Relaxed structures: P63/mmc NbSe2(0001) on R-3m La2GeI2(0001)

7 cells of NbSe2(0001) on 4 of La2GeI2(0001), with [1-540] along [1-210]; the film is strained by −2.4% and −2.4% in the plane and +1.4% along its normal. The learned potential PET-MAD placed the film on the substrate, for up to three pairs of terminations. DFT then relaxed up to 6 Å on each side of the interface, with the rest of the substrate held and the rest of the film rigid, and the same atoms of each slab alone.

The interface (12 Ge, 24 I, 24 La, 14 Nb and 28 Se atoms), relaxed in r2SCAN+rVV10:
102
Lattice="8.9543 0 0 -4.4771 7.7546 0 0 0 56" pbc="T T F"
I -0.001 0.007 6.843
I 4.476 0.007 6.843
I -2.24 3.884 6.843
I 2.237 3.884 6.843
La 2.237 1.294 8.918
La 6.714 1.294 8.918
La -0.001 5.171 8.918
La 4.476 5.171 8.918
Ge -0.001 2.588 10.588
Ge 4.476 2.588 10.588
Ge -2.24 6.465 10.588
Ge 2.237 6.465 10.588
La 0 0 12.277
La 4.477 0 12.277
La -2.239 3.877 12.277
La 2.239 3.877 12.277
I 2.239 1.292 14.339
I 6.716 1.292 14.339
I 0 5.17 14.339
I 4.477 5.17 14.339
I 0 2.585 17.679
I 4.477 2.585 17.679
I -2.239 6.462 17.679
I 2.239 6.462 17.679
La 0 0 19.741
La 4.477 0 19.741
La -2.239 3.877 19.741
La 2.239 3.877 19.741
Ge 2.239 1.292 21.417
Ge 6.716 1.292 21.417
Ge 0 5.17 21.417
Ge 4.477 5.17 21.417
La 0 2.585 23.092
La 4.477 2.585 23.092
La -2.239 6.462 23.092
La 2.239 6.462 23.092
I 0 0 25.154
I 4.477 0 25.154
I -2.239 3.877 25.154
I 2.239 3.877 25.154
I 2.239 1.292 28.494
I 6.716 1.292 28.494
I 0 5.17 28.494
I 4.477 5.17 28.494
La 0 2.585 30.556
La 4.477 2.585 30.556
La -2.239 6.462 30.556
La 2.239 6.462 30.556
Ge 0 0.005 32.232
Ge 4.475 0.002 32.237
Ge 2.232 3.88 32.231
Ge 6.715 3.876 32.231
La 2.236 1.301 33.931
La 6.715 1.292 33.931
La -0.01 5.171 33.932
La 4.474 5.174 33.917
I 0 2.584 35.971
I 4.495 2.604 35.953
I 2.241 6.438 35.951
I -2.262 6.475 35.956
Se 7.072 2.867 39.447
Se 4.527 5.081 39.419
Se 0.664 0.638 39.474
Se 3.847 1.742 39.495
Se 1.338 3.955 39.454
Se -1.211 6.175 39.517
Se 1.95 7.335 39.52
Nb 2.551 0.243 41.181
Nb 5.746 1.467 41.184
Nb 0.026 2.51 41.156
Nb 3.295 3.666 41.167
Nb -2.529 4.669 41.167
Nb 0.747 5.754 41.182
Nb 3.863 6.851 41.167
Se 0.658 0.641 42.844
Se -1.22 6.168 42.835
Se 1.962 7.319 42.839
Se 3.854 1.75 42.859
Se 7.091 2.865 42.871
Se 1.339 3.934 42.862
Se 4.532 5.076 42.892
Se 7.763 1.027 45.882
Se 2.007 2.135 45.882
Se 5.205 3.243 45.882
Se -0.551 4.35 45.882
Se 2.646 5.458 45.882
Se -3.11 6.566 45.882
Se 0.088 7.674 45.882
Nb 2.648 0.288 47.56
Nb 5.846 1.396 47.56
Nb 0.09 2.503 47.56
Nb 3.288 3.611 47.56
Nb -2.469 4.719 47.56
Nb 0.729 5.827 47.56
Nb 3.927 6.935 47.56
Se 7.763 1.026 49.26
Se 2.007 2.134 49.26
Se 5.205 3.242 49.26
Se -0.551 4.349 49.26
Se 2.646 5.457 49.26
Se -3.11 6.565 49.26
Se 0.088 7.673 49.26

The strained slab of P63/mmc NbSe2(0001) alone (14 Nb and 28 Se atoms), relaxed in r2SCAN+rVV10:
42
Lattice="8.9543 0 0 -4.4771 7.7546 0 0 0 23.04" pbc="T T F"
Se 0.676 0.651 6.636
Se 3.874 1.759 6.636
Se 7.072 2.867 6.636
Se 1.316 3.975 6.636
Se 4.514 5.083 6.636
Se -1.242 6.19 6.636
Se 1.956 7.298 6.636
Nb 2.589 0.274 8.336
Nb 5.787 1.382 8.335
Nb 0.031 2.49 8.335
Nb 3.229 3.597 8.336
Nb -2.528 4.705 8.335
Nb 0.67 5.813 8.335
Nb 3.868 6.921 8.335
Se 0.68 0.642 10.02
Se 3.878 1.75 10.02
Se 7.076 2.858 10.02
Se 1.319 3.966 10.02
Se 4.517 5.074 10.02
Se -1.239 6.181 10.02
Se 1.959 7.289 10.02
Se 7.706 1.016 12.995
Se 1.949 2.123 12.995
Se 5.147 3.231 12.995
Se -0.609 4.339 12.995
Se 2.589 5.447 12.995
Se -3.167 6.554 12.995
Se 0.031 7.662 12.995
Nb 2.591 0.276 14.673
Nb 5.788 1.384 14.673
Nb 0.032 2.492 14.673
Nb 3.23 3.6 14.673
Nb -2.526 4.708 14.673
Nb 0.672 5.816 14.673
Nb 3.87 6.923 14.673
Se 7.706 1.015 16.372
Se 1.949 2.123 16.372
Se 5.147 3.23 16.372
Se -0.609 4.338 16.372
Se 2.589 5.446 16.372
Se -3.167 6.554 16.372
Se 0.031 7.662 16.372
